Relaxed crystal structures

Th3Bi (P4/nmm), relaxed in r2SCAN:
{"group": "P4/nmm", "origin": 2, "cell": {"a": 4.405, "c": 13.731}, "sites": [["Bi", "2c", 0.25, 0.25, 0.0865], ["Th", "2c", 0.25, 0.25, 0.8353], ["Th", "2c", 0.25, 0.25, 0.3235], ["Th", "2c", 0.25, 0.25, 0.561]]}

Th3Bi (P4/nmm), no spin, relaxed in r2SCAN:
{"group": "P4/nmm", "origin": 2, "cell": {"a": 4.405, "c": 13.731}, "sites": [["Bi", "2c", 0.25, 0.25, 0.0864], ["Th", "2c", 0.25, 0.25, 0.8353], ["Th", "2c", 0.25, 0.25, 0.3235], ["Th", "2c", 0.25, 0.25, 0.561]]}

Th3Te (P4/nmm), relaxed in r2SCAN:
{"group": "P4/nmm", "origin": 2, "cell": {"a": 4.331, "c": 13.868}, "sites": [["Te", "2c", 0.25, 0.25, 0.0861], ["Th", "2c", 0.25, 0.25, 0.8386], ["Th", "2c", 0.25, 0.25, 0.3221], ["Th", "2c", 0.25, 0.25, 0.5645]]}

Th3Te (Pbcm), no spin, relaxed in r2SCAN:
{"group": "Pbcm", "cell": {"a": 14.02, "b": 6.142, "c": 6.086}, "sites": [["Te", "4d", 0.0867, -0.0028, 0.25], ["Th", "4d", 0.8398, 0.002, 0.25], ["Th", "4d", 0.3207, 0.0571, 0.25], ["Th", "4d", 0.5666, 0.063, 0.25]]}

Th3Te (Pbcm), relaxed in r2SCAN:
{"group": "Pbcm", "cell": {"a": 14.023, "b": 6.143, "c": 6.086}, "sites": [["Te", "4d", 0.0868, -0.0029, 0.25], ["Th", "4d", 0.8397, 0.0018, 0.25], ["Th", "4d", 0.3207, 0.0573, 0.25], ["Th", "4d", 0.5666, 0.0628, 0.25]]}

Th3Te (Pbcm), relaxed in PBEsol:
{"group": "Pbcm", "cell": {"a": 13.702, "b": 6.018, "c": 5.993}, "sites": [["Te", "4d", 0.084, 0, 0.25], ["Th", "4d", 0.8395, 0.0036, 0.25], ["Th", "4d", 0.3202, 0.0489, 0.25], ["Th", "4d", 0.5659, 0.0585, 0.25]]}

Th3As (Pbcm), relaxed in r2SCAN:
{"group": "Pbcm", "cell": {"a": 13.52, "b": 6.06, "c": 5.984}, "sites": [["As", "4d", 0.0969, -0.0016, 0.25], ["Th", "4d", 0.8768, 0.0032, 0.25], ["Th", "4d", 0.3133, 0.0639, 0.25], ["Th", "4d", 0.5714, 0.0814, 0.25]]}

Th3As (Pbcm), no spin, relaxed in r2SCAN:
{"group": "Pbcm", "cell": {"a": 26.926, "b": 6.052, "c": 5.979}, "sites": [["Th", "4d", 0.0543, -0.0002, 0.25], ["As", "4d", 0.1633, -0.0039, 0.25], ["Th", "4d", 0.2711, 0.062, 0.25], ["Th", "4d", 0.4027, 0.078, 0.25], ["Th", "4d", 0.533, 0.0806, 0.25], ["Th", "4d", 0.6664, 0.0842, 0.25], ["Th", "4d", 0.8286, 0.0005, 0.25], ["As", "4d", 0.9417, 0, 0.25]]}

Th3Te (Cmcm), relaxed in r2SCAN:
{"group": "Cmcm", "cell": {"a": 4.526, "b": 23.084, "c": 4.787}, "sites": [["Te", "4c", 0, 0.1694, 0.25], ["Th", "4c", 0, 0.3091, 0.25], ["Th", "4c", 0, 0.555, 0.25], ["Th", "4c", 0, 0.9345, 0.25]]}

Th3Te (C2/m), no spin, relaxed in r2SCAN:
{"group": "C2/m", "cell": {"a": 22.988, "b": 4.487, "c": 4.863, "beta": 93.03}, "sites": [["Te", "4i", 0.1698, 0, 0.2913], ["Th", "4i", 0.3086, 0, 0.199], ["Th", "4i", 0.555, 0, 0.2702], ["Th", "4i", 0.9342, 0, 0.2294]]}

Th3Te (P4/nmm), relaxed in r2SCAN:
{"group": "P4/nmm", "origin": 2, "cell": {"a": 4.164, "c": 29.63}, "sites": [["Te", "2c", 0.25, 0.25, 0.0418], ["Th", "2c", 0.25, 0.25, 0.1574], ["Th", "2c", 0.25, 0.25, 0.2871], ["Th", "2c", 0.25, 0.25, 0.4039], ["Th", "2c", 0.25, 0.25, 0.5295], ["Te", "2c", 0.25, 0.25, 0.6549], ["Th", "2c", 0.25, 0.25, 0.7823], ["Th", "2c", 0.25, 0.25, 0.92]]}
